Relaxed surfaces of Y5Ru2O12 (C2/m)

Miller indices refer to the conventional cell with roughly a = 12.3 Å, b = 5.8 Å, c = 7.3 Å, beta = 107.5°. A slab's termination, or an adsorbate's site, needn't be the most stable one. Unless it was free, the lattice is the bulk crystal's, which may come from another functional.

A (11-2) slab with CO added as an adsorbate (1 C, 49 O, 8 Ru and 20 Y atoms, net moment 2 μB), relaxed in r2SCAN with the first 38 atoms held:
78
Lattice="6.7992 0 0 0.1208 11.8213 0 0 0 26.9722" pbc="T T F"
O 1.387 2.31 6.415
O 5.509 1.519 6.777
O 2.141 11.39 6.798
Ru 0.418 0.628 6.915
O 5.353 5.609 6.955
O 2.17 7.441 7.007
O 6.333 10.775 7.072
Y 4.789 3.545 7.578
Y 0.664 5.93 7.635
Y 4.311 7.492 7.636
Y 1.311 9.401 7.702
Y 4.294 11.611 7.694
O 2.6 4.416 7.997
Ru 1.613 2.668 8.278
O 3.335 1.801 8.413
O 6.797 3.74 8.44
O 6.52 7.795 8.389
O 3.533 9.549 8.367
O 0.634 1.01 8.757
O 3.834 6.564 9.51
O 4.503 3.86 9.875
Ru 2.877 4.903 9.945
O 1.158 5.813 9.879
O 1.07 9.858 9.899
O 4.756 11.656 9.909
O 1.902 3.204 10.286
Y 0.334 7.808 10.601
Y 3.231 10.064 10.595
Y 0.002 0.004 10.697
Y 3.702 1.756 10.749
Y 6.598 4.017 10.8
O 5.044 8.639 11.116
O 2.18 0.163 11.429
Ru 4.041 6.902 11.428
O 5.862 1.959 11.468
O 5.752 6.025 11.501
O 2.439 7.972 11.486
O 3.066 5.25 11.875
O 6.335 10.795 12.593
O 3.4 2.274 13.014
O 0.152 8.076 12.979
Ru 5.352 9.149 13.041
O 3.644 10.03 12.965
O 0.277 4.066 13.051
O 4.348 7.412 13.355
Y 2.675 0.218 13.677
Y 5.562 2.472 13.736
Y 2.444 4.214 13.788
Y 2.261 8.26 13.844
Y 6.164 5.989 13.868
O 0.565 1.05 14.195
O 4.604 4.402 14.547
O 1.533 6.211 14.542
Ru 6.527 11.156 14.52
O 4.783 0.367 14.59
O 1.451 10.246 14.588
O 5.573 9.487 14.956
O 1.711 3.345 15.808
O 2.511 0.521 15.992
O 5.902 2.439 16.109
O 5.916 6.445 16.113
O 2.891 8.249 16.065
Ru 0.857 1.576 16.223
O 6.814 11.634 16.46
Y 4.971 4.472 16.741
Y 1.358 6.677 16.721
Y 5.112 8.547 16.831
Y 1.949 10.142 16.824
Y 4.502 0.656 16.904
O 3.033 5.272 17.348
O 0.453 8.613 17.414
O 4.067 10.418 17.493
Ru 2.145 3.448 17.652
O 3.828 2.676 17.844
O 0.2 4.779 18.038
O 1.21 1.689 18.06
C 0.963 4.306 18.988
O 0.969 4.39 20.176

A (11-2) slab (48 O, 8 Ru and 20 Y atoms), relaxed in HSE06+D4 with the first 38 atoms held:
76
Lattice="6.7992 0 0 0.1208 11.8213 0 0 0 26.9722" pbc="T T F"
O 1.387 2.31 6.415
O 5.509 1.519 6.777
O 2.141 11.39 6.798
Ru 0.418 0.628 6.915
O 5.353 5.609 6.955
O 2.17 7.441 7.007
O 6.333 10.775 7.072
Y 4.789 3.545 7.578
Y 0.664 5.93 7.635
Y 4.311 7.492 7.636
Y 1.311 9.401 7.702
Y 4.294 11.611 7.694
O 2.6 4.416 7.997
Ru 1.613 2.668 8.278
O 3.335 1.801 8.413
O 6.797 3.74 8.44
O 6.52 7.795 8.389
O 3.533 9.549 8.367
O 0.634 1.01 8.757
O 3.834 6.564 9.51
O 4.503 3.86 9.875
Ru 2.877 4.903 9.945
O 1.158 5.813 9.879
O 1.07 9.858 9.899
O 4.756 11.656 9.909
O 1.902 3.204 10.286
Y 0.334 7.808 10.601
Y 3.231 10.064 10.595
Y 0.002 0.004 10.697
Y 3.702 1.756 10.749
Y 6.598 4.017 10.8
O 5.044 8.639 11.116
O 2.18 0.163 11.429
Ru 4.041 6.902 11.428
O 5.862 1.959 11.468
O 5.752 6.025 11.501
O 2.439 7.972 11.486
O 3.066 5.25 11.875
O 6.31 10.783 12.569
O 3.405 2.262 12.984
O 0.286 4.06 13.019
O 0.132 8.082 12.964
Ru 5.341 9.144 13.021
O 3.644 10.016 12.952
O 4.342 7.418 13.327
Y 2.67 0.202 13.639
Y 5.563 2.465 13.688
Y 2.462 4.215 13.741
Y 6.155 5.979 13.838
Y 2.242 8.238 13.829
O 0.553 0.994 14.136
O 4.773 0.352 14.544
O 4.634 4.384 14.517
O 1.509 6.189 14.523
O 1.413 10.233 14.538
Ru 6.504 11.133 14.475
O 5.558 9.495 14.92
O 1.829 3.194 15.647
O 2.458 0.48 15.969
O 5.944 2.409 15.999
O 2.861 8.248 16.023
Ru 0.848 1.539 16.115
O 5.85 6.492 16.052
O 6.783 11.625 16.402
Y 5.103 4.419 16.705
Y 1.269 6.643 16.7
Y 4.469 0.668 16.812
Y 5.073 8.551 16.768
Y 1.918 10.108 16.763
O 3.045 5.239 17.314
O 0.412 8.6 17.382
O 4.026 10.431 17.432
Ru 2.052 3.583 17.455
O 3.755 2.708 17.59
O 0.468 4.645 17.574
O 1.11 1.948 17.973

A (11-2) slab with CO added as an adsorbate (1 C, 49 O, 8 Ru and 20 Y atoms, net moment 2 μB), relaxed in HSE06+D4 with the first 38 atoms held:
78
Lattice="6.7992 0 0 0.1208 11.8213 0 0 0 26.9722" pbc="T T F"
O 1.387 2.31 6.415
O 5.509 1.519 6.777
O 2.141 11.39 6.798
Ru 0.418 0.628 6.915
O 5.353 5.609 6.955
O 2.17 7.441 7.007
O 6.333 10.775 7.072
Y 4.789 3.545 7.578
Y 0.664 5.93 7.635
Y 4.311 7.492 7.636
Y 1.311 9.401 7.702
Y 4.294 11.611 7.694
O 2.6 4.416 7.997
Ru 1.613 2.668 8.278
O 3.335 1.801 8.413
O 6.797 3.74 8.44
O 6.52 7.795 8.389
O 3.533 9.549 8.367
O 0.634 1.01 8.757
O 3.834 6.564 9.51
O 4.503 3.86 9.875
Ru 2.877 4.903 9.945
O 1.158 5.813 9.879
O 1.07 9.858 9.899
O 4.756 11.656 9.909
O 1.902 3.204 10.286
Y 0.334 7.808 10.601
Y 3.231 10.064 10.595
Y 0.002 0.004 10.697
Y 3.702 1.756 10.749
Y 6.598 4.017 10.8
O 5.044 8.639 11.116
O 2.18 0.163 11.429
Ru 4.041 6.902 11.428
O 5.862 1.959 11.468
O 5.752 6.025 11.501
O 2.439 7.972 11.486
O 3.066 5.25 11.875
O 6.322 10.78 12.562
O 3.654 10.021 12.946
O 3.402 2.266 12.993
O 0.276 4.063 13.024
O 0.136 8.083 12.957
Ru 5.349 9.148 13.018
O 4.349 7.422 13.327
Y 2.677 0.209 13.639
Y 5.563 2.464 13.7
Y 2.44 4.201 13.754
Y 6.163 5.982 13.834
Y 2.25 8.258 13.803
O 0.555 1.02 14.133
O 4.792 0.351 14.535
O 4.605 4.388 14.502
O 1.526 6.208 14.492
O 1.433 10.244 14.528
Ru 6.522 11.146 14.465
O 5.579 9.498 14.914
O 1.687 3.308 15.728
O 2.497 0.514 15.924
O 5.915 2.412 16.047
O 2.883 8.246 16.003
Ru 0.852 1.552 16.147
O 5.911 6.439 16.058
O 6.814 11.627 16.388
Y 4.963 4.452 16.675
Y 1.357 6.676 16.652
Y 4.49 0.646 16.825
Y 5.11 8.541 16.762
Y 1.943 10.13 16.751
O 3.026 5.254 17.262
O 0.447 8.606 17.332
O 4.057 10.41 17.405
Ru 2.14 3.442 17.545
O 3.816 2.664 17.724
O 0.217 4.739 17.917
O 1.207 1.686 17.964
C 0.953 4.273 18.877
O 0.947 4.356 20.058

A (310) slab (48 O, 8 Ru and 20 Y atoms), relaxed in r2SCAN:
76
Lattice="7.3224 0 0 -1.851 10.4796 0 0 0 28.2746" pbc="T T F"
O 2.456 2.117 7.613
O -0.034 4.732 8.543
O 1.818 8.03 8.529
Ru 3.34 1 8.618
O 3.711 4.681 8.624
O 5.425 8.194 8.674
O 3.107 10.473 9.029
Y -0.161 6.832 9.098
Y 3.769 6.772 9.134
O 0.226 10.204 9.13
Y 1.776 3.741 9.334
Y 5.31 10.306 9.448
Y 5.55 3.83 9.564
O -0.042 2.102 9.869
O 3.77 2.242 9.947
Ru 1.788 9.265 9.949
O 1.804 5.862 10.174
O 5.513 5.949 10.359
O 0.482 8.068 10.924
O 3.144 8.113 10.907
O 1.771 10.325 11.607
O 5.42 10.259 11.58
O 1.83 3.402 11.709
O 5.479 3.477 11.816
Ru 1.819 6.819 11.79
Y -0.089 2.026 12.147
Y 3.756 2.025 12.259
O 0.411 5.702 12.58
O 3.236 5.704 12.573
Y 5.479 5.666 12.582
Y -0.128 9.34 12.755
Y 3.686 9.367 12.827
O 5.448 7.9 13.198
O 1.797 1.073 13.298
Ru 1.824 4.545 13.282
O 1.808 8.043 13.292
O 5.484 1.082 13.391
O 0.474 3.293 14.123
O 3.146 3.279 14.152
O 5.459 5.49 14.884
Ru 1.796 2.028 14.994
O 1.824 5.499 14.978
O -0.039 9.009 14.983
O 3.644 9.151 15.077
Y 5.406 7.685 15.448
Y 1.897 7.712 15.52
O 0.384 0.868 15.702
O 3.209 0.87 15.695
Y 5.464 0.906 15.693
Y -0.135 4.547 16.016
Y 3.709 4.546 16.128
O 5.464 3.095 16.46
Ru -0.05 10.233 16.486
O 1.79 3.17 16.566
O -0.002 6.727 16.668
O 3.672 6.793 16.695
O -1.375 8.939 17.368
O 1.287 8.983 17.352
O 5.43 0.623 17.916
O 1.817 0.71 18.102
O -0.151 4.33 18.328
Ru -0.019 7.786 18.326
O 3.663 4.47 18.406
Y 5.393 2.742 18.712
Y 3.782 6.746 18.827
Y 1.845 2.83 18.941
O 1.543 6.846 19.146
Y 5.323 10.28 19.141
O 5.984 6.578 19.247
Y 1.93 10.22 19.178
O 3.666 8.858 19.601
O 3.655 1.84 19.733
O -0.091 1.891 19.651
Ru 0.28 5.57 19.658
O -0.048 9.021 19.747
O 1.163 4.452 20.663

A (310) slab (48 O, 8 Ru and 20 Y atoms), relaxed in r2SCAN:
76
Lattice="7.3224 0 0 -1.851 10.4796 0 0 0 29.8796" pbc="T T F"
O 0.302 3.188 8.521
O 3.33 3.197 8.533
Ru 1.825 2.446 9.076
O -0.055 8.974 9.317
O 5.46 5.647 9.398
O 3.694 9.233 9.501
Y 5.383 7.756 9.884
O 0.54 1.011 9.963
O 3.076 0.99 9.965
Y 1.945 8.053 9.965
Y 5.522 0.882 10.197
Y -0.248 4.502 10.311
Y 3.821 4.556 10.381
O 1.811 3.504 10.712
O 5.449 3.08 10.804
Ru -0.052 10.267 10.761
O 0.206 6.698 10.856
O 3.447 6.745 10.93
O -1.373 8.891 11.721
O 1.331 9.002 11.764
O 5.462 0.69 12.35
O 1.804 0.742 12.494
Ru 0.007 7.671 12.53
O -0.045 4.218 12.565
O 3.672 4.351 12.639
Y 1.902 2.919 13.016
Y 5.367 2.881 13.086
O 5.885 6.53 13.213
Y 3.622 6.57 13.303
O 1.398 6.553 13.363
Y 5.374 10.199 13.53
Y 1.838 10.263 13.626
O 3.613 8.777 13.976
O -0.022 1.927 14.13
Ru -0.036 5.425 14.07
O -0.049 8.853 14.066
O 3.631 1.968 14.262
O 1.301 4.157 14.912
O 5.95 4.167 14.945
O 3.62 6.356 15.594
O -0.049 6.397 15.726
Ru -0.035 2.9 15.787
O 5.449 9.951 15.791
O 1.786 10.026 15.881
Y 3.561 8.54 16.231
Y 0.026 8.605 16.327
O 5.853 1.772 16.494
O 1.365 1.795 16.644
Y 3.628 1.754 16.554
Y 1.884 5.443 16.771
Y 5.349 5.406 16.84
O 3.578 3.973 17.218
Ru -0.079 0.653 17.327
O -0.027 4.106 17.292
O 5.447 7.582 17.363
O 1.789 7.634 17.506
O 4.069 9.802 18.093
O -0.55 9.913 18.136
O 3.803 1.58 18.926
O -0.278 1.626 19
O 5.44 4.821 19.145
O 1.801 5.244 19.052
Ru 5.452 8.537 19.096
Y 0.176 3.822 19.546
Y 3.429 3.768 19.475
Y 1.729 7.442 19.66
Y 5.306 0.271 19.891
O -0.612 7.313 19.893
O 4.175 7.334 19.892
Y 1.867 0.568 19.972
O 1.705 9.57 20.356
O 1.79 2.677 20.459
O 5.454 9.829 20.54
Ru 5.425 5.879 20.78
O -0.374 5.136 21.336
O 3.92 5.128 21.324

A (11-1) slab (72 O, 12 Ru and 30 Y atoms), relaxed in r2SCAN:
114
Lattice="8.5292 0 0 3.7348 13.0762 0 0 0 27.4403" pbc="T T F"
O 4.358 2.701 6.734
O 6.226 9.239 6.734
Y 5.114 0.711 7.809
O 3.301 5.235 7.842
Y 6.981 7.249 7.809
O 5.168 11.773 7.842
Ru 4.564 4.01 7.899
O 8.689 6.055 7.933
Ru 6.431 10.548 7.899
O 10.557 12.593 7.933
O 6.009 5.284 8.345
O 7.876 11.822 8.345
O 6.178 2.609 8.449
O 8.046 9.148 8.449
O 0.744 2.135 8.682
Y 8.108 4.001 8.689
O 2.611 8.673 8.682
Y 9.975 10.539 8.689
Y 0.079 0.053 9.222
Y 1.946 6.591 9.222
O 4.324 1.155 9.814
O 6.192 7.693 9.814
O 4.389 3.874 9.904
O 6.256 10.412 9.904
Y 2.381 2.57 10.091
O 9.727 4.54 10.119
Y 4.248 9.108 10.091
O 11.594 11.078 10.119
Ru 5.761 2.454 10.381
Ru 7.628 8.992 10.381
O 7.109 1.049 10.626
O 8.977 7.587 10.626
O 7.035 3.903 10.683
O 8.902 10.441 10.683
O 1.761 0.482 10.751
Y 5.477 5.728 10.835
O 3.628 7.02 10.751
Y 7.345 12.266 10.835
Y 8.742 4.235 12.155
Y 10.609 10.773 12.155
O 5.238 2.357 12.29
O 2.114 2.92 12.276
O 7.211 6.095 12.259
O 7.105 8.895 12.29
O 3.981 9.458 12.276
O 9.078 12.633 12.259
Ru 6.64 0.975 12.517
Ru 8.508 7.513 12.517
O 4.568 5.457 12.927
O 9.886 6.077 12.93
O 6.435 11.996 12.927
O 11.753 12.615 12.93
Y 1.439 0.858 13.015
O 8.017 2.251 13.001
Y 3.307 7.396 13.015
O 9.885 8.789 13.001
Y 3.832 3.414 13.72
Y 5.699 9.953 13.72
O 8.175 4.578 14.439
Y 6.224 5.971 14.425
O 10.042 11.116 14.439
Y 8.091 12.509 14.425
O 6.307 0.752 14.51
O 3.095 1.372 14.513
O 8.174 7.29 14.51
O 4.963 7.91 14.513
Ru 9.552 5.854 14.923
Ru 11.419 12.393 14.923
O 0.452 0.734 15.182
O 5.549 3.909 15.164
O 2.425 4.472 15.15
O 2.32 7.273 15.182
O 7.417 10.447 15.164
O 4.292 11.01 15.15
Y 7.45 2.594 15.285
Y 9.318 9.132 15.285
Y 2.186 1.101 16.605
Y 4.053 7.639 16.605
O 5.902 6.347 16.689
O 7.77 12.885 16.689
O 9.157 2.926 16.758
O 9.083 5.78 16.814
O 11.025 9.465 16.758
O 10.95 12.318 16.814
Ru 1.902 4.375 17.059
Ru 3.77 10.913 17.059
O 6.465 2.289 17.321
Y 5.282 4.259 17.349
O 8.333 8.827 17.321
Y 7.15 10.798 17.349
O 3.274 2.955 17.537
O 5.141 9.493 17.537
O 3.339 5.674 17.626
O 5.206 12.212 17.626
Y 5.717 0.238 18.218
Y 7.584 6.776 18.218
Y 8.085 2.828 18.751
O 6.919 4.694 18.758
Y 9.952 9.366 18.751
O 8.786 11.232 18.758
O 1.485 4.22 18.991
O 3.352 10.758 18.991
O 1.654 1.545 19.095
O 3.522 8.084 19.095
O 7.503 0.774 19.507
Ru 3.099 2.819 19.541
O 9.37 7.312 19.507
Ru 4.966 9.357 19.541
O 4.362 1.594 19.598
Y 2.549 6.118 19.631
O 6.23 8.132 19.598
Y 4.416 12.656 19.631
O 3.305 4.128 20.707
O 5.172 10.666 20.707

A (110) slab (48 O, 8 Ru and 20 Y atoms), relaxed in r2SCAN:
76
Lattice="7.3224 0 0 -3.6214 13.0852 0 0 0 25.6832" pbc="T T F"
O 4.028 6.72 7.709
O -0.347 6.799 7.684
O 0.071 3.252 8.003
Y 1.841 6.923 7.967
O 3.704 2.475 8.079
O 1.869 9 8.247
O -1.832 9.105 8.213
Ru -1.817 7.231 8.69
Ru 3.71 0.806 8.878
Y 5.696 3.431 9.159
Y 1.691 3.381 9.253
Y 0.099 9.807 9.288
Y 3.615 9.865 9.347
O 0.076 12.07 9.468
O 1.846 5.591 9.692
O 5.517 5.524 9.77
O 3.676 11.952 9.891
O 2.357 1.312 10.179
O 5.023 1.338 10.2
O -0.453 7.831 10.25
O 4.173 7.857 10.27
O 3.669 3.652 10.697
O -1.705 10.192 10.732
O 0.03 3.51 10.773
O 1.777 10.086 10.802
Y 3.61 5.853 11.248
Y -1.954 12.373 11.211
Y 0.063 5.775 11.258
Y 1.965 12.28 11.259
Ru 3.687 1.989 11.61
Ru -1.783 8.492 11.617
O 3.663 0.164 12.264
O -0.016 0.319 12.326
O 1.823 6.817 12.312
O -1.809 6.69 12.352
Y 0 2.56 12.842
O 2.254 2.552 12.825
Y 1.85 9.103 12.842
O 4.097 9.142 12.789
O 5.068 2.569 12.858
O -0.396 9.064 12.894
O -1.813 11.515 13.331
O 0.016 4.802 13.357
O 3.659 4.956 13.419
O 1.878 11.389 13.371
Ru 3.635 3.132 14.073
Ru -1.839 9.714 14.066
Y 1.735 5.926 14.425
Y 0.09 12.353 14.435
Y 3.637 12.431 14.425
Y 5.654 5.833 14.472
O -0.03 1.611 14.91
O 1.923 8.12 14.881
O 3.653 1.468 14.987
O -1.917 8.014 14.951
O -0.473 10.348 15.413
O 4.153 10.375 15.433
O 2.298 3.783 15.483
O 4.964 3.809 15.504
O 0.025 6.254 15.792
O -1.817 12.682 15.913
O 1.854 12.615 15.991
O 3.624 6.136 16.215
Y 0.085 8.341 16.336
Y 5.631 1.74 16.43
Y 3.601 8.399 16.395
Y 1.626 1.689 16.524
Ru 3.612 4.315 16.805
Ru -1.805 10.975 16.994
O 1.831 9.206 17.436
O -1.79 9.1 17.47
O 3.618 2.645 17.605
O -0.071 1.869 17.681
Y 1.859 11.283 17.716
O 4.047 11.407 17.999
O -0.328 11.485 17.974

A (31-1) slab (96 O, 16 Ru and 40 Y atoms), relaxed in r2SCAN:
152
Lattice="10.6418 0 0 1.3512 14.3065 0 0 0 29.3514" pbc="T T F"
O 4.575 3.603 7.743
O 10.572 10.756 7.743
O 7.191 3.695 8.797
O 1.146 5.473 8.751
O 2.545 10.849 8.797
O 7.143 12.626 8.751
Ru 5.586 2.72 8.918
Ru 0.941 9.873 8.918
Y 10.553 3.802 9.056
Y 3.249 4.922 9.138
Y 5.908 10.955 9.056
Y 9.245 12.075 9.138
O 4.111 1.191 9.186
O 10.107 8.344 9.186
O 1.945 2.978 9.252
O 7.941 10.131 9.252
O 4.959 6.387 9.418
O 10.955 13.54 9.418
Y 7.025 5.616 9.931
Y 2.379 12.769 9.931
O 9.377 5.183 10.24
O 4.732 12.337 10.24
O 6.508 1.498 10.263
O 1.862 8.652 10.263
O 4.443 3.383 10.39
O 10.439 10.536 10.39
Ru 2.966 1.964 10.499
Y 11.162 6.721 10.517
Ru 8.963 9.117 10.499
Y 6.517 13.875 10.517
O 1.616 0.552 10.662
Y 8.545 0.684 10.708
O 7.613 7.705 10.662
Y 3.899 7.837 10.708
O 10.132 2.466 10.802
O 5.487 9.619 10.802
O 2.669 6.013 11.049
O 8.665 13.166 11.049
O 4.111 1.129 11.893
O 6.993 4.714 11.873
O 10.108 8.283 11.893
O 2.348 11.867 11.873
O 2.038 3.024 11.971
O 8.034 10.177 11.971
Ru 0.73 1.599 12.119
Ru 6.726 8.752 12.119
Y 5.755 2.772 12.209
Y 1.11 9.925 12.209
Y 9.2 4.172 12.302
Y 4.554 11.325 12.302
O 9.886 0.228 12.458
O 7.916 2.148 12.533
O 5.241 7.381 12.458
O 3.271 9.301 12.533
O 10.924 5.65 12.611
O 6.279 12.803 12.611
Y 2.433 4.955 13.053
Y 8.43 12.109 13.053
O 1.671 0.706 13.534
O 4.651 4.34 13.481
O 7.668 7.86 13.534
O 10.647 11.493 13.48
O 10.354 2.574 13.598
O 5.709 9.727 13.598
Y 6.397 5.821 13.818
Y 1.752 12.974 13.818
Y 3.823 0.021 13.872
Ru 8.871 1.222 13.907
Y 9.819 7.174 13.872
Ru 4.225 8.375 13.907
O 2.863 6.957 14.036
O 8.86 14.111 14.036
O 5.457 1.732 14.189
O 8.572 5.266 14.215
O 11.454 8.885 14.189
O 3.926 12.419 14.215
O 2.287 3.965 15.136
O 8.283 11.118 15.136
O 10.046 0.346 15.162
O 5.401 7.499 15.162
O 7.995 2.274 15.316
O 3.35 9.427 15.316
Ru 6.633 0.856 15.444
Ru 1.988 8.009 15.444
Y 1.039 2.057 15.479
Y 4.461 3.41 15.533
Y 7.036 9.21 15.479
Y 10.458 10.563 15.533
O 3.19 1.372 15.817
O 11.146 6.658 15.753
O 9.187 8.525 15.817
O 6.501 13.811 15.753
O 6.207 4.891 15.871
O 1.562 12.044 15.871
Y 8.425 4.276 16.298
Y 3.78 11.429 16.298
O 10.576 3.581 16.741
O 5.931 10.734 16.741
O 2.942 7.083 16.818
O 8.939 14.236 16.818
O 5.618 1.85 16.893
O 0.972 9.003 16.893
Y 1.659 5.059 17.049
Y 7.655 12.212 17.049
Y 5.103 6.459 17.143
Y 11.099 13.612 17.143
Ru 4.132 0.479 17.232
Ru 10.129 7.632 17.232
O 8.821 6.207 17.381
O 4.175 13.36 17.381
O 0.751 0.948 17.458
O 3.865 4.517 17.478
O 6.747 8.102 17.458
O 9.862 11.671 17.478
O 8.19 3.218 18.302
O 3.544 10.371 18.302
O 0.726 6.765 18.55
O 6.723 13.918 18.55
Y 6.959 1.394 18.643
Y 2.314 8.547 18.643
O 3.246 1.526 18.69
O 9.242 8.68 18.69
Y 10.338 2.51 18.834
Y 5.693 9.663 18.834
Ru 1.896 0.114 18.852
Ru 7.892 7.267 18.852
O 6.416 5.848 18.961
O 1.77 13.002 18.961
O 8.996 0.58 19.088
O 1.481 4.048 19.112
O 4.351 7.733 19.088
O 7.478 11.201 19.112
Y 3.834 3.615 19.421
Y 9.83 10.769 19.421
O 5.9 2.844 19.934
O 1.254 9.998 19.934
O 8.914 6.253 20.099
O 4.268 13.406 20.099
O 0.751 0.887 20.166
Y 7.61 4.309 20.213
O 6.748 8.04 20.166
Y 2.964 11.462 20.213
Y 10.947 5.429 20.295
Y 6.302 12.582 20.295
Ru 5.272 6.511 20.434
Ru 11.269 13.665 20.434
O 9.712 3.758 20.6
O 3.668 5.536 20.554
O 5.067 10.911 20.6
O 9.664 12.689 20.554
O 6.283 5.628 21.608
O 1.638 12.782 21.608

A (001) slab (48 O, 8 Ru and 20 Y atoms), relaxed in r2SCAN with the first 32 atoms held:
76
Lattice="6.7992 0 0 -1.8721 10.4758 0 0 0 28.1016" pbc="T T F"
Y 3.704 1.456 11.512
Y -0.631 6.694 11.512
O 5.858 2.048 11.969
O 0.286 4.658 11.969
O 1.522 7.286 11.969
O 2.749 9.896 11.969
Y 0 0 12.49
Y 2.464 5.238 12.49
O 2.178 0.58 13.011
O 3.405 3.19 13.011
O 4.641 5.818 13.011
O -0.931 8.428 13.011
Y 5.558 3.782 13.468
Y 1.223 9.02 13.468
O 6.187 0.288 14.633
O 1.851 5.526 14.633
O 0.592 2.921 14.712
O 3.055 8.159 14.712
Y 2.689 1.933 14.785
Y 5.153 7.171 14.785
O 4.78 2.601 15.404
O -0.827 5.135 15.406
O 0.445 7.839 15.404
O 1.636 10.373 15.406
Ru 6.383 1.704 15.982
Ru 0.887 4.472 15.981
Ru 2.047 6.942 15.982
Ru 3.351 9.71 15.981
O 1.298 1.041 16.557
O 2.49 3.574 16.559
O 3.762 6.279 16.557
O 4.953 8.812 16.559
O 3.914 4.556 7.629
O -0.422 9.794 7.629
O 2.651 1.953 7.784
O 5.115 7.19 7.784
Y 4.681 0.996 8.139
Y 0.346 6.234 8.139
O -0.065 1.617 8.48
O 1.177 4.258 8.483
O 2.399 6.855 8.48
O 3.641 9.496 8.483
Ru 1.544 0.752 8.933
Ru 2.87 3.568 8.932
Ru 4.008 5.99 8.933
Ru -1.465 8.806 8.932
O 3.309 0.091 9.611
O 4.504 2.631 9.612
O 5.773 5.329 9.611
O 0.169 7.869 9.612
O 1.891 2.308 10.218
Y -0.199 3.293 10.169
O 4.355 7.546 10.218
Y 2.264 8.531 10.169
O 3.109 4.934 10.344
O -1.226 10.172 10.344
Y 4.573 4.245 17.068
Y 0.237 9.483 17.068
O 5.383 0.667 17.319
O -0.144 3.267 17.278
O 1.048 5.905 17.319
O 2.32 8.505 17.278
Y 1.624 2.433 18.541
Y 4.088 7.671 18.541
O 2.608 0.366 19.046
O 3.844 2.993 19.047
O 5.072 5.604 19.046
O -0.492 8.231 19.047
Y 4.832 0.925 19.317
Y 0.496 6.162 19.317
O 0.115 1.45 19.91
O 1.419 4.223 19.91
O 2.579 6.688 19.91
O 3.883 9.461 19.91
Y 3.429 4.783 20.246
Y -0.907 10.021 20.246

A (311) slab (96 O, 16 Ru and 40 Y atoms), relaxed in r2SCAN:
152
Lattice="10.6418 0 0 3.7434 17.3461 0 0 0 25.5273" pbc="T T F"
O 5.504 6.515 7.464
O 12.697 15.189 7.464
O 2.337 8.667 7.735
O 9.53 17.34 7.735
Y 3.125 6.569 7.849
Y 10.318 15.242 7.849
O 3.712 4.527 8.111
O 10.905 13.2 8.111
O 8.351 1.008 8.172
O 4.901 9.681 8.172
O 10.482 3.776 8.359
O 7.872 7.573 8.386
Ru 6.016 8.066 8.396
O 7.033 12.449 8.36
O 4.423 16.246 8.386
Ru 13.208 16.739 8.395
Y 9.719 5.775 8.668
Y 6.27 14.448 8.668
Y 5.804 4.685 8.917
Y 12.997 13.358 8.917
Y 1.953 3.589 8.982
Y 9.146 12.262 8.982
O 1.43 5.903 9.117
O 8.623 14.576 9.117
Ru 6.578 0.712 9.232
O 2.958 1.436 9.211
Ru 3.129 9.385 9.232
O 10.151 10.109 9.211
O 5.673 2.501 9.295
O 12.866 11.174 9.296
O 8.037 4.597 9.439
O 4.207 7.657 9.363
O 4.588 13.27 9.439
O 11.399 16.33 9.363
Y 9.245 2.557 9.771
Y 5.796 11.23 9.771
O 9.984 0.403 9.975
O 6.535 9.076 9.975
Y 1.44 0.063 10.396
Y 8.632 8.736 10.397
O 5.14 0.07 10.452
Ru 4.252 1.798 10.545
O 12.332 8.743 10.452
Ru 11.445 10.471 10.545
O 0.773 2.415 10.588
O 9.707 6.712 10.611
O 7.965 11.088 10.588
O 6.258 15.385 10.611
O 7.608 1.232 10.88
O 3.214 3.571 10.919
O 5.788 5.573 10.896
O 4.159 9.905 10.88
O 10.407 12.244 10.919
O 12.981 14.246 10.896
Y 11.928 6.712 11.348
Y 8.479 15.386 11.348
Y 5.244 7.837 11.409
Y 12.436 16.51 11.409
Y 7.932 5.532 11.631
Y 4.483 14.205 11.631
O 2.807 1.162 11.883
O 8.98 3.443 11.874
O 9.999 9.835 11.884
O 5.531 12.116 11.874
Ru 1.763 2.878 12.145
O 3.434 6.581 12.137
O 7.432 7.687 12.137
Ru 8.956 11.551 12.145
O 10.626 15.254 12.137
O 3.983 16.36 12.137
O 5.215 2.311 12.211
O 11.523 4.645 12.215
O 12.408 10.984 12.211
O 8.074 13.318 12.215
Y 4.567 4.581 12.597
Y 11.759 13.254 12.597
Y 7.349 2.107 12.93
Y 3.9 10.78 12.93
O 11.034 2.043 13.312
O 6.7 4.378 13.317
O 7.585 10.716 13.312
O 3.251 13.051 13.316
O 8.482 0.108 13.391
Ru 10.152 3.81 13.382
O 11.676 7.675 13.391
O 5.032 8.781 13.391
Ru 6.703 12.483 13.382
O 8.227 16.348 13.391
O 9.109 5.527 13.644
O 5.659 14.2 13.644
O 2.935 3.245 13.653
O 10.128 11.918 13.653
Y 3.983 1.157 13.896
Y 11.176 9.83 13.896
Y 3.222 7.525 14.118
Y 10.415 16.198 14.118
Y 7.18 8.649 14.18
Y 14.372 17.322 14.179
O 6.128 1.115 14.631
O 8.701 3.117 14.608
O 4.307 5.457 14.647
O 2.678 9.788 14.631
O 5.252 11.79 14.608
O 11.5 14.13 14.647
O 11.143 4.274 14.94
O 9.401 8.649 14.917
O 7.693 12.947 14.94
O 5.952 17.322 14.916
Ru 7.663 4.891 14.983
Ru 4.214 13.564 14.983
O 6.776 6.618 15.075
Y 10.476 6.625 15.131
O 3.326 15.291 15.075
Y 7.026 15.298 15.131
O 1.931 6.286 15.553
O 9.124 14.959 15.553
Y 2.671 4.132 15.756
Y 9.863 12.805 15.756
O 3.878 2.092 16.088
O 11.071 10.765 16.088
O 6.242 4.187 16.232
O 4.259 7.704 16.164
O 2.793 12.86 16.232
O 11.452 16.377 16.164
O 8.958 5.252 16.316
Ru 5.337 5.976 16.295
O 5.508 13.926 16.316
Ru 12.53 14.649 16.295
O 10.485 0.786 16.41
O 7.036 9.459 16.41
Y 9.962 3.099 16.545
Y 6.513 11.772 16.545
Y 6.111 2.003 16.611
Y 2.662 10.676 16.611
Y 2.196 0.913 16.859
Y 9.389 9.587 16.859
Ru 2.451 7.296 17.132
O 11.236 7.788 17.142
Ru 9.643 15.969 17.132
O 7.787 16.462 17.141
O 1.433 2.912 17.168
O 8.626 11.586 17.168
O 8.203 2.162 17.416
O 3.565 5.68 17.355
O 4.754 10.835 17.416
O 10.758 14.354 17.355
Y 8.79 0.12 17.678
Y 5.341 8.793 17.679
O 6.129 6.695 17.792
O 13.321 15.368 17.792
O 6.411 0.173 18.063
O 2.962 8.846 18.063
